Relaxed structures from a DFT study of interstitial Mg at the threading edge (a-type) dislocation in GaN (P63mc)

They can include metastable forms and reference structures, such as a clean host or a free molecule. Learned potentials proposed many of the starting structures, and made any amorphous part.

The defect in the dipole's cell (Ga340MgN340), relaxed in r2SCAN:
681
Lattice="27.1075 0 -0.0001 1.6682 27.6389 -0.0003 0 0 10.3674" pbc="T T T"
Ga 16.051 0.331 0.001
Ga 12.652 0.537 0.001
Ga 18.038 8.434 0
Ga 21.162 8.371 -0.001
Ga 22.714 11.144 0.001
Ga 19.643 11.177 0.005
Ga 16.614 11.329 0.002
Ga 21.184 13.907 0.009
Ga 18.183 14.08 0.007
Ga 15.199 14.29 0.003
Ga 22.706 16.6 0.008
Ga 19.751 16.812 0.011
Ga 16.779 17.05 0.014
Ga 13.778 17.244 0.006
Ga 10.73 17.372 -0.001
Ga 18.461 19.801 0.023
Ga 15.424 19.979 0.013
Ga 12.332 20.108 0.004
Ga 20.751 22.383 0.045
Ga 14.083 22.802 0.002
Ga 19.316 25.193 0.007
Ga 15.901 25.415 0.006
Ga 12.554 25.575 0
Ga 21.385 19.552 0.056
N 18.038 8.445 1.949
N 21.162 8.378 1.948
N 24.296 8.402 1.945
N 27.41 8.522 1.941
N 14.951 8.594 1.947
N 3.341 8.741 1.933
N 11.938 8.808 1.933
N 6.167 9.148 1.886
N 9.123 9.194 1.882
N 19.65 11.197 1.945
N 22.71 11.16 1.941
N 25.764 11.249 1.936
N 16.622 11.348 1.946
N 1.661 11.461 1.931
N 13.631 11.554 1.94
N 4.594 11.775 1.917
N 10.698 11.829 1.92
N 7.641 11.923 1.913
N 21.191 13.938 1.94
N 24.219 13.968 1.93
N 18.194 14.099 1.946
N 27.207 14.181 1.926
N 15.213 14.314 1.946
N 3.065 14.459 1.925
N 12.236 14.531 1.936
N 6.105 14.625 1.924
N 9.188 14.647 1.928
N 22.708 16.664 1.927
N 19.748 16.819 1.941
N 25.672 16.874 1.912
N 1.526 17.167 1.924
N 4.565 17.344 1.927
N 13.786 17.264 1.946
N 7.649 17.413 1.933
N 10.736 17.385 1.939
N 24.125 19.495 1.858
N 27.024 19.874 1.918
N 2.971 20.054 1.919
N 12.327 20.116 1.948
N 6.078 20.15 1.933
N 9.208 20.171 1.941
N 25.092 22.522 1.855
N 28.291 22.702 1.905
N 4.395 22.832 1.934
N 7.62 22.9 1.945
N 26.285 25.227 1.946
N 2.587 25.423 1.941
N 5.936 25.569 1.95
N 19.436 0.144 1.969
N 22.79 0.147 1.96
N 16.05 0.302 1.968
N 26.213 0.322 1.954
N 2.516 0.51 1.954
N 12.652 0.509 1.965
N 5.911 0.678 1.963
N 9.268 0.682 1.967
N 17.814 2.92 1.962
N 21.124 2.866 1.958
N 24.445 2.91 1.957
N 0.72 3.058 1.956
N 14.459 3.071 1.963
N 4.138 3.254 1.962
N 11.053 3.278 1.966
N 7.598 3.458 1.977
N 19.516 5.624 1.956
N 22.767 5.61 1.954
N 16.255 5.715 1.958
N 26.042 5.68 1.954
N 2.265 5.838 1.957
N 12.945 5.884 1.961
N 5.683 6.109 1.969
N 9.532 6.162 1.969
N 16.786 17.072 1.955
N 21.329 19.558 2.014
N 18.425 19.812 1.961
N 15.406 19.994 1.954
N 20.584 22.387 2.037
N 17.278 22.646 1.953
N 14.06 22.798 1.957
N 10.841 22.888 1.952
N 22.771 24.975 1.982
N 19.295 25.168 1.979
N 15.892 25.393 1.968
N 9.246 25.62 1.957
N 12.552 25.558 1.962
Ga 19.462 2.002 2.59
Ga 22.789 2.002 2.585
Ga 16.105 2.145 2.592
Ga 26.167 2.153 2.586
Ga 2.466 2.341 2.588
Ga 12.712 2.35 2.594
Ga 5.895 2.531 2.594
Ga 9.296 2.54 2.595
Ga 21.138 4.71 2.589
Ga 17.865 4.765 2.59
Ga 24.418 4.751 2.587
Ga 0.635 4.888 2.587
Ga 14.558 4.909 2.59
Ga 4.027 5.084 2.593
Ga 11.174 5.116 2.594
Ga 7.586 5.318 2.632
Ga 22.737 7.449 2.591
Ga 19.579 7.463 2.593
Ga 25.894 7.515 2.589
Ga 16.441 7.554 2.593
Ga 1.91 7.658 2.59
Ga 13.35 7.705 2.592
Ga 4.938 7.87 2.591
Ga 10.348 7.916 2.589
Ga 21.171 10.209 2.595
Ga 24.264 10.234 2.591
Ga 18.091 10.28 2.596
Ga 15.056 10.435 2.594
Ga 27.332 10.356 2.588
Ga 3.234 10.577 2.583
Ga 12.065 10.645 2.587
Ga 6.152 10.941 2.583
Ga 9.149 10.976 2.583
Ga 19.65 13.019 2.599
Ga 22.715 12.979 2.594
Ga 25.773 13.073 2.587
Ga 16.638 13.185 2.596
Ga 1.665 13.296 2.581
Ga 13.654 13.395 2.591
Ga 4.628 13.586 2.583
Ga 10.682 13.637 2.588
Ga 7.651 13.72 2.584
Ga 21.185 15.739 2.603
Ga 24.25 15.77 2.591
Ga 18.192 15.923 2.603
Ga 27.24 16.005 2.58
Ga 15.222 16.154 2.598
Ga 3.094 16.286 2.579
Ga 6.122 16.442 2.583
Ga 12.226 16.355 2.593
Ga 9.184 16.463 2.587
Ga 22.72 18.424 2.618
Ga 19.769 18.616 2.609
Ga 25.701 18.668 2.591
Ga 16.845 18.911 2.607
Ga 1.504 19.006 2.571
Ga 13.826 19.097 2.597
Ga 4.546 19.173 2.577
Ga 7.645 19.24 2.583
Ga 10.75 19.213 2.59
Ga 24.134 21.193 2.631
Ga 18.762 21.627 2.601
Ga 26.795 21.72 2.556
Ga 15.611 21.82 2.596
Ga 2.823 21.882 2.565
Ga 12.421 21.947 2.59
Ga 6.021 21.981 2.577
Ga 9.223 22.003 2.584
Ga 20.958 24.224 2.614
Ga 24.635 24.269 2.578
Ga 17.522 24.465 2.599
Ga 28.048 24.514 2.561
Ga 14.176 24.63 2.593
Ga 4.293 24.66 2.573
Ga 7.599 24.735 2.582
Ga 10.881 24.725 2.588
Ga 22.784 26.871 2.586
Ga 19.375 27.017 2.592
Ga 26.212 27.054 2.578
Ga 2.519 27.248 2.58
Ga 15.97 27.229 2.594
Ga 5.91 27.408 2.583
Ga 12.592 27.401 2.591
Ga 9.255 27.465 2.588
Ga 7.658 8.437 2.712
Ga 21.473 21.11 3.202
N 23.608 21.293 4.382
N 26.169 2.189 4.546
N 21.138 4.725 4.547
N 17.868 4.779 4.549
N 24.417 4.771 4.545
N 0.631 4.915 4.545
N 14.566 4.925 4.55
N 16.451 7.548 4.538
N 19.582 7.464 4.54
N 22.736 7.452 4.538
N 25.887 7.518 4.534
N 1.893 7.653 4.528
N 13.372 7.691 4.531
N 4.907 7.848 4.519
N 10.388 7.887 4.517
N 7.664 8.146 4.506
N 21.17 10.203 4.536
N 24.267 10.228 4.532
N 18.086 10.267 4.538
N 27.337 10.345 4.527
N 15.051 10.414 4.535
N 3.243 10.561 4.522
N 12.059 10.624 4.526
N 6.169 10.897 4.501
N 9.137 10.936 4.499
N 19.64 13.003 4.536
N 22.715 12.971 4.531
N 25.781 13.064 4.523
N 16.622 13.159 4.537
N 1.677 13.282 4.522
N 13.638 13.371 4.533
N 4.644 13.562 4.514
N 10.668 13.613 4.52
N 7.653 13.698 4.512
N 21.17 15.725 4.53
N 24.245 15.771 4.517
N 18.169 15.893 4.541
N 27.229 16.006 4.518
N 15.206 16.129 4.541
N 3.101 16.267 4.517
N 12.214 16.335 4.532
N 6.126 16.427 4.52
N 9.179 16.448 4.525
N 22.682 18.439 4.522
N 19.718 18.576 4.535
N 25.599 18.711 4.514
N 16.828 18.886 4.549
N 1.479 18.988 4.51
N 13.818 19.08 4.543
N 4.54 19.162 4.522
N 7.642 19.232 4.529
N 10.746 19.202 4.536
N 26.68 21.698 4.515
N 2.795 21.88 4.523
N 12.42 21.947 4.548
N 6.014 21.984 4.533
N 9.222 22.005 4.541
N 24.598 24.315 4.545
N 28.038 24.529 4.527
N 4.292 24.678 4.537
N 7.6 24.75 4.544
N 26.211 27.092 4.542
N 2.52 27.281 4.543
N 5.914 27.434 4.549
N 19.459 2.021 4.555
N 22.79 2.028 4.55
N 16.105 2.167 4.555
N 2.467 2.377 4.551
N 12.713 2.378 4.558
N 5.899 2.556 4.562
N 9.296 2.561 4.565
N 4.024 5.113 4.555
N 11.18 5.139 4.557
N 7.595 5.329 4.589
N 18.752 21.611 4.576
N 15.609 21.817 4.558
N 20.959 24.174 4.589
N 17.522 24.475 4.568
N 14.179 24.645 4.558
N 10.882 24.738 4.55
N 22.775 26.894 4.56
N 19.377 27.028 4.563
N 15.97 27.256 4.559
N 12.592 27.424 4.558
N 9.257 27.486 4.554
Ga 19.441 0.168 5.183
Ga 22.799 0.174 5.177
Ga 16.051 0.329 5.187
Ga 26.211 0.352 5.175
Ga 2.513 0.539 5.176
Ga 12.65 0.54 5.185
Ga 5.909 0.698 5.179
Ga 9.266 0.702 5.182
Ga 17.816 2.94 5.181
Ga 21.127 2.883 5.179
Ga 24.449 2.933 5.176
Ga 0.718 3.087 5.176
Ga 14.46 3.096 5.181
Ga 4.136 3.287 5.177
Ga 11.052 3.31 5.18
Ga 7.597 3.467 5.18
Ga 19.519 5.63 5.179
Ga 22.768 5.619 5.177
Ga 16.261 5.722 5.177
Ga 26.039 5.692 5.174
Ga 2.257 5.852 5.17
Ga 12.952 5.891 5.171
Ga 5.683 6.133 5.167
Ga 9.526 6.191 5.165
Ga 18.039 8.433 5.184
Ga 21.163 8.371 5.183
Ga 24.296 8.396 5.18
Ga 27.407 8.512 5.178
Ga 14.955 8.574 5.183
Ga 3.334 8.723 5.177
Ga 11.948 8.783 5.178
Ga 6.203 9.093 5.157
Ga 9.098 9.138 5.154
Ga 22.713 11.148 5.185
Ga 19.644 11.178 5.188
Ga 25.773 11.238 5.179
Ga 16.611 11.323 5.187
Ga 1.671 11.445 5.175
Ga 13.621 11.528 5.181
Ga 4.616 11.748 5.17
Ga 10.68 11.8 5.173
Ga 7.643 11.899 5.169
Ga 21.185 13.917 5.191
Ga 24.228 13.959 5.182
Ga 18.174 14.066 5.193
Ga 27.22 14.174 5.175
Ga 15.194 14.285 5.187
Ga 3.084 14.441 5.171
Ga 12.217 14.507 5.182
Ga 6.113 14.61 5.173
Ga 9.18 14.631 5.177
Ga 22.697 16.651 5.184
Ga 19.719 16.777 5.212
Ga 25.664 16.893 5.181
Ga 16.764 17.041 5.195
Ga 1.534 17.158 5.168
Ga 13.769 17.242 5.19
Ga 4.568 17.333 5.172
Ga 7.645 17.404 5.176
Ga 10.725 17.371 5.183
Ga 21.239 19.48 5.202
Ga 24.034 19.6 5.24
Ga 18.394 19.78 5.214
Ga 26.993 19.877 5.152
Ga 2.949 20.048 5.168
Ga 15.392 19.979 5.198
Ga 6.067 20.148 5.173
Ga 12.318 20.109 5.188
Ga 9.2 20.168 5.18
Ga 20.504 22.342 5.225
Ga 24.918 22.494 5.238
Ga 17.262 22.653 5.212
Ga 28.223 22.697 5.169
Ga 4.371 22.839 5.169
Ga 14.053 22.807 5.191
Ga 7.61 22.909 5.176
Ga 10.835 22.897 5.183
Ga 22.792 25.014 5.189
Ga 19.294 25.187 5.2
Ga 26.279 25.251 5.176
Ga 2.574 25.444 5.169
Ga 15.889 25.422 5.191
Ga 5.93 25.588 5.174
Ga 9.243 25.637 5.179
Ga 12.549 25.578 5.185
N 22.79 0.153 7.145
N 26.215 0.329 7.137
N 2.515 0.508 7.139
N 12.655 0.505 7.15
N 5.911 0.677 7.147
N 17.813 2.921 7.145
N 21.123 2.868 7.142
N 24.446 2.912 7.14
N 0.721 3.061 7.139
N 14.46 3.068 7.146
N 4.138 3.254 7.145
N 11.054 3.277 7.15
N 19.516 5.624 7.14
N 22.767 5.611 7.137
N 16.255 5.715 7.142
N 26.042 5.681 7.137
N 2.265 5.84 7.141
N 12.945 5.883 7.145
N 18.037 8.444 7.133
N 21.162 8.377 7.132
N 24.296 8.402 7.129
N 27.41 8.523 7.125
N 14.95 8.593 7.131
N 3.34 8.744 7.117
N 11.938 8.807 7.117
N 6.167 9.149 7.07
N 9.123 9.194 7.066
N 19.647 11.193 7.128
N 22.71 11.159 7.124
N 16.621 11.348 7.13
N 25.764 11.251 7.119
N 1.658 11.468 7.115
N 13.63 11.554 7.123
N 4.593 11.776 7.101
N 10.698 11.829 7.103
N 7.64 11.924 7.096
N 21.185 13.928 7.122
N 24.219 13.966 7.113
N 18.192 14.098 7.132
N 27.198 14.201 7.113
N 15.212 14.314 7.13
N 3.063 14.462 7.108
N 12.235 14.531 7.12
N 6.104 14.626 7.108
N 9.187 14.647 7.112
N 22.695 16.621 7.097
N 19.742 16.823 7.143
N 25.64 16.927 7.113
N 16.784 17.073 7.137
N 1.52 17.175 7.105
N 4.561 17.344 7.111
N 13.785 17.265 7.13
N 7.647 17.413 7.117
N 10.735 17.385 7.123
N 21.301 19.497 7.095
N 26.994 19.878 7.078
N 2.951 20.05 7.108
N 15.41 19.993 7.139
N 6.07 20.149 7.117
N 12.328 20.116 7.132
N 9.206 20.17 7.126
N 24.966 22.504 7.139
N 28.236 22.68 7.111
N 4.378 22.825 7.121
N 14.078 22.792 7.147
N 7.616 22.898 7.13
N 10.845 22.886 7.138
N 26.296 25.246 7.128
N 2.581 25.416 7.128
N 5.933 25.566 7.134
N 9.247 25.618 7.141
N 12.555 25.554 7.147
N 19.435 0.147 7.15
N 16.054 0.295 7.151
N 9.269 0.68 7.151
N 7.598 3.457 7.161
N 5.683 6.11 7.153
N 9.533 6.161 7.153
N 23.976 19.666 7.153
N 18.431 19.81 7.153
N 20.708 22.346 7.157
N 17.339 22.623 7.169
N 22.758 24.997 7.152
N 19.31 25.149 7.165
N 15.901 25.384 7.152
Ga 22.723 18.388 7.735
Ga 25.569 18.797 7.721
Ga 1.46 19.015 7.75
Ga 26.625 21.699 7.72
Ga 2.783 21.879 7.748
Ga 28.029 24.497 7.747
Ga 19.46 2.003 7.773
Ga 22.789 2.005 7.769
Ga 16.106 2.142 7.776
Ga 26.169 2.156 7.77
Ga 2.465 2.34 7.772
Ga 12.714 2.347 7.778
Ga 5.895 2.53 7.777
Ga 9.296 2.539 7.779
Ga 21.138 4.711 7.773
Ga 17.864 4.765 7.774
Ga 24.418 4.752 7.77
Ga 0.636 4.889 7.771
Ga 14.559 4.907 7.774
Ga 4.027 5.084 7.777
Ga 11.174 5.114 7.777
Ga 7.587 5.317 7.815
Ga 22.738 7.449 7.774
Ga 19.579 7.463 7.777
Ga 25.894 7.516 7.773
Ga 16.441 7.553 7.777
Ga 1.91 7.659 7.773
Ga 13.349 7.705 7.776
Ga 4.937 7.871 7.774
Ga 10.348 7.915 7.773
Ga 21.171 10.209 7.778
Ga 24.265 10.234 7.774
Ga 18.089 10.278 7.78
Ga 15.056 10.435 7.778
Ga 27.332 10.358 7.77
Ga 3.231 10.581 7.766
Ga 12.065 10.645 7.77
Ga 6.151 10.942 7.766
Ga 9.148 10.977 7.766
Ga 19.646 13.014 7.783
Ga 22.714 12.979 7.776
Ga 25.773 13.076 7.767
Ga 16.637 13.185 7.781
Ga 1.658 13.308 7.762
Ga 13.653 13.395 7.775
Ga 4.625 13.588 7.766
Ga 10.681 13.637 7.772
Ga 7.649 13.72 7.768
Ga 21.176 15.726 7.786
Ga 24.251 15.772 7.766
Ga 18.188 15.925 7.79
Ga 27.213 16.043 7.752
Ga 15.222 16.156 7.781
Ga 3.085 16.291 7.761
Ga 6.118 16.444 7.766
Ga 12.226 16.356 7.776
Ga 9.182 16.464 7.771
Ga 19.784 18.636 7.815
Ga 16.853 18.913 7.794
Ga 13.83 19.098 7.782
Ga 4.532 19.174 7.759
Ga 7.64 19.241 7.767
Ga 10.75 19.213 7.774
Ga 22.119 21.086 7.833
Ga 18.892 21.601 7.806
Ga 15.645 21.815 7.785
Ga 12.43 21.946 7.775
Ga 6.011 21.98 7.76
Ga 9.223 22.002 7.768
Ga 20.998 24.204 7.782
Ga 24.611 24.265 7.753
Ga 17.537 24.454 7.787
Ga 14.183 24.627 7.778
Ga 4.287 24.655 7.757
Ga 7.597 24.733 7.766
Ga 10.882 24.723 7.772
Ga 22.783 26.879 7.772
Ga 19.383 27.008 7.777
Ga 26.215 27.058 7.767
Ga 2.515 27.243 7.763
Ga 15.974 27.222 7.778
Ga 5.909 27.405 7.767
Ga 12.594 27.399 7.775
Ga 9.255 27.464 7.772
Ga 7.657 8.437 7.896
N 19.454 2.035 9.739
N 22.792 2.038 9.734
N 16.103 2.17 9.739
N 26.171 2.191 9.731
N 2.467 2.375 9.735
N 12.713 2.376 9.741
N 5.899 2.555 9.746
N 9.296 2.56 9.749
N 21.138 4.728 9.731
N 17.866 4.783 9.732
N 24.418 4.774 9.728
N 0.632 4.915 9.729
N 14.565 4.927 9.733
N 4.024 5.112 9.739
N 11.181 5.139 9.741
N 16.45 7.55 9.722
N 19.581 7.465 9.724
N 22.736 7.453 9.722
N 25.888 7.518 9.717
N 1.894 7.652 9.711
N 13.373 7.692 9.715
N 4.909 7.847 9.702
N 10.389 7.887 9.701
N 7.666 8.145 9.69
N 21.169 10.202 9.72
N 24.268 10.226 9.716
N 18.085 10.267 9.721
N 27.341 10.341 9.71
N 15.053 10.418 9.719
N 3.246 10.559 9.705
N 12.061 10.625 9.71
N 6.171 10.896 9.684
N 9.139 10.937 9.683
N 19.639 13.001 9.72
N 22.716 12.966 9.714
N 25.789 13.054 9.706
N 16.629 13.169 9.722
N 1.685 13.277 9.703
N 13.643 13.374 9.717
N 4.649 13.559 9.697
N 10.672 13.614 9.704
N 7.656 13.698 9.696
N 21.173 15.71 9.714
N 24.26 15.746 9.7
N 18.193 15.916 9.727
N 27.252 15.993 9.692
N 15.22 16.136 9.725
N 3.112 16.26 9.7
N 12.221 16.338 9.716
N 6.132 16.426 9.703
N 9.184 16.448 9.708
N 22.684 18.358 9.673
N 19.835 18.645 9.748
N 25.661 18.691 9.662
N 16.879 18.897 9.737
N 1.498 18.97 9.695
N 13.841 19.084 9.728
N 4.549 19.16 9.704
N 7.649 19.232 9.712
N 10.756 19.203 9.72
N 26.707 21.627 9.665
N 15.663 21.815 9.743
N 2.8 21.878 9.706
N 12.44 21.947 9.732
N 6.018 21.984 9.716
N 9.23 22.005 9.724
N 24.551 24.412 9.694
N 28.021 24.524 9.715
N 14.189 24.642 9.742
N 4.289 24.678 9.721
N 7.601 24.75 9.728
N 10.887 24.737 9.734
N 22.765 26.937 9.746
N 19.375 27.04 9.745
N 26.215 27.104 9.732
N 2.518 27.278 9.726
N 15.973 27.251 9.742
N 5.914 27.433 9.732
N 12.594 27.421 9.741
N 9.258 27.485 9.737
N 7.595 5.328 9.773
N 22.196 21.206 9.761
N 18.935 21.62 9.771
N 20.985 24.228 9.769
N 17.544 24.476 9.751
Mg 24.911 22.486 10.181
Ga 9.526 6.192 10.349
Ga 6.204 9.091 10.341
Ga 9.099 9.139 10.338
Ga 25.691 16.85 10.344
Ga 27.03 19.872 10.334
Ga 2.959 20.047 10.342
Ga 28.204 22.677 10.308
Ga 4.372 22.839 10.347
Ga 26.242 25.25 10.341
Ga 2.564 25.438 10.347
Ga 19.435 0.183 10.365
Ga 22.798 0.183 10.355
Ga 26.211 0.353 10.358
Ga 2.512 0.537 10.358
Ga 5.909 0.697 10.362
Ga 9.268 0.701 10.365
Ga 17.813 2.945 10.364
Ga 21.127 2.887 10.361
Ga 24.451 2.936 10.359
Ga 0.719 3.088 10.36
Ga 14.459 3.097 10.364
Ga 4.136 3.285 10.361
Ga 11.053 3.31 10.363
Ga 7.597 3.466 10.364
Ga 19.519 5.631 10.363
Ga 22.768 5.619 10.361
Ga 16.259 5.724 10.361
Ga 26.04 5.692 10.358
Ga 2.258 5.851 10.354
Ga 12.952 5.893 10.354
Ga 5.684 6.132 10.351
Ga 24.297 8.395 10.363
Ga 27.409 8.51 10.362
Ga 14.956 8.577 10.366
Ga 3.336 8.721 10.36
Ga 11.948 8.784 10.362
Ga 25.776 11.231 10.363
Ga 1.675 11.441 10.357
Ga 13.623 11.53 10.365
Ga 4.618 11.746 10.353
Ga 10.681 11.801 10.357
Ga 7.644 11.899 10.353
Ga 24.235 13.939 10.366
Ga 27.229 14.162 10.353
Ga 3.09 14.436 10.355
Ga 12.22 14.508 10.366
Ga 6.116 14.61 10.356
Ga 9.183 14.631 10.36
Ga 1.549 17.149 10.35
Ga 4.574 17.332 10.354
Ga 7.65 17.404 10.36
Ga 24.078 19.353 10.357
Ga 6.073 20.149 10.355
Ga 9.208 20.168 10.363
Ga 17.35 22.641 10.364
Ga 7.614 22.908 10.358
Ga 10.846 22.895 10.365
Ga 22.805 25.056 10.361
Ga 5.929 25.587 10.356
Ga 9.245 25.636 10.363
